Relaxed structures from a DFT study of gaseous AlMe2(StBu); name: (tert-butanethiolato)dimethylaluminium

They can include metastable forms and fragments. An ion may have rearranged or come apart. Learned potentials proposed many of the starting structures.

The neutral form of AlMe2(StBu) (1 Al, 6 C, 15 H and 1 S atoms, singlet), relaxed in ωB97X-D3(BJ):
23
pbc="F F F"
Al -1.097 -1.454 0.396
C -0.847 -1.932 -1.481
H 0.121 -1.637 -1.913
H -1.633 -1.457 -2.095
H -0.96 -3.022 -1.611
C -2.204 -2.546 1.569
H -1.765 -3.551 1.697
H -3.209 -2.697 1.138
H -2.327 -2.104 2.57
C -0.041 1.638 -1.036
C 0.775 1.241 0.197
C 1.224 2.5 0.949
C 1.999 0.412 -0.202
S -0.269 0.298 1.389
H 0.57 2.266 -1.707
H -0.366 0.756 -1.606
H -0.934 2.211 -0.745
H 0.357 3.105 1.257
H 1.866 3.118 0.298
H 1.796 2.237 1.851
H 2.656 1.001 -0.865
H 1.707 -0.502 -0.739
H 2.578 0.118 0.687

The cation of AlMe2(StBu) (1 Al, 6 C, 15 H and 1 S atoms, charge +1, doublet), relaxed in ωB97X-D3(BJ):
23
pbc="F F F"
Al -0.643 -0.784 1.503
C 0.932 -1.048 2.577
H 0.897 -2.05 3.04
H 0.972 -0.314 3.399
H 1.874 -0.984 2.011
C -2.501 -0.357 1.751
H -2.61 0.539 2.384
H -3.005 -1.186 2.279
H -3.048 -0.184 0.811
C -0.298 0.44 -2.641
C 0.368 0.157 -1.289
C 0.04 1.242 -0.259
C 1.888 -0.035 -1.441
S -0.244 -1.47 -0.714
H 0.098 1.39 -3.033
H -0.076 -0.353 -3.369
H -1.39 0.539 -2.544
H -1.045 1.357 -0.107
H 0.418 2.217 -0.602
H 0.559 1.068 0.707
H 2.311 0.912 -1.815
H 2.126 -0.826 -2.166
H 2.376 -0.27 -0.482

The anion of AlMe2(StBu) (1 Al, 6 C, 15 H and 1 S atoms, charge -1, doublet), relaxed in ωB97X-D3(BJ):
23
pbc="F F F"
Al 0.131 -0.029 1.9
C -0.391 -1.354 3.311
H 0.148 -2.312 3.21
H -1.475 -1.575 3.243
H -0.197 -0.964 4.327
C -0.879 1.69 2.156
H -0.734 2.069 3.186
H -1.962 1.501 2.018
H -0.592 2.499 1.463
C -0.451 -0.758 -2.723
C 0.27 -0.272 -1.459
C 0.128 1.249 -1.342
C 1.755 -0.647 -1.538
S -0.511 -1.119 -0.031
H -0.001 -0.306 -3.627
H -0.385 -1.854 -2.811
H -1.519 -0.486 -2.689
H -0.93 1.534 -1.227
H 0.536 1.747 -2.242
H 0.675 1.623 -0.463
H 2.239 -0.154 -2.403
H 1.872 -1.738 -1.644
H 2.274 -0.339 -0.617

The neutral form of AlMe(StBu) (1 Al, 5 C, 12 H and 1 S atoms, doublet), relaxed in ωB97X-D3(BJ):
19
pbc="F F F"
Al -0.484 1.082 1.854
C 0.157 2.416 3.145
H 0.169 3.41 2.666
H 1.193 2.18 3.443
H -0.462 2.483 4.053
C -0.184 -1.859 -0.062
C 0.102 -0.576 -0.846
C -1.193 0.004 -1.42
C 1.096 -0.864 -1.978
S 0.929 0.665 0.242
H -0.615 -2.624 -0.73
H -0.906 -1.674 0.751
H 0.738 -2.263 0.382
H -0.999 0.945 -1.956
H -1.924 0.206 -0.62
H -1.65 -0.712 -2.124
H 1.325 0.053 -2.543
H 0.667 -1.604 -2.675
H 2.04 -1.267 -1.581

The cation of AlMe(StBu) (1 Al, 5 C, 12 H and 1 S atoms, charge +1, singlet), relaxed in ωB97X-D3(BJ):
19
pbc="F F F"
Al 1.415 -0.635 -0.942
C 3.318 -0.635 -0.873
H 3.712 0.394 -0.9
H 3.676 -1.116 0.052
H 3.732 -1.187 -1.732
C -1.889 -0.87 0.922
C -1.055 0.033 0.014
C -1.838 1.264 -0.443
C 0.234 0.463 0.733
S -0.58 -0.949 -1.505
H -2.213 -0.309 1.813
H -2.787 -1.22 0.394
H -1.321 -1.755 1.249
H -1.234 1.913 -1.095
H -2.162 1.848 0.433
H -2.735 0.961 -1.002
H 0.043 1.05 1.645
H 0.86 1.158 0.118
H 0.823 -0.408 1.118

The anion of AlMe(StBu) (1 Al, 5 C, 12 H and 1 S atoms, charge -1, singlet), relaxed in ωB97X-D3(BJ):
19
pbc="F F F"
Al 1.569 0.123 -1.88
C 1.892 -1.583 -2.949
H 2.623 -1.429 -3.763
H 2.272 -2.398 -2.302
H 0.95 -1.947 -3.405
C -1.508 -0.452 1.688
C -0.526 0.272 0.757
C -1.249 1.42 0.043
C 0.641 0.831 1.578
S 0.083 -0.958 -0.465
H -1.909 0.243 2.45
H -2.351 -0.868 1.113
H -1.008 -1.287 2.204
H -0.559 1.941 -0.639
H -1.643 2.15 0.775
H -2.09 1.033 -0.556
H 0.278 1.552 2.335
H 1.362 1.342 0.92
H 1.174 0.016 2.095
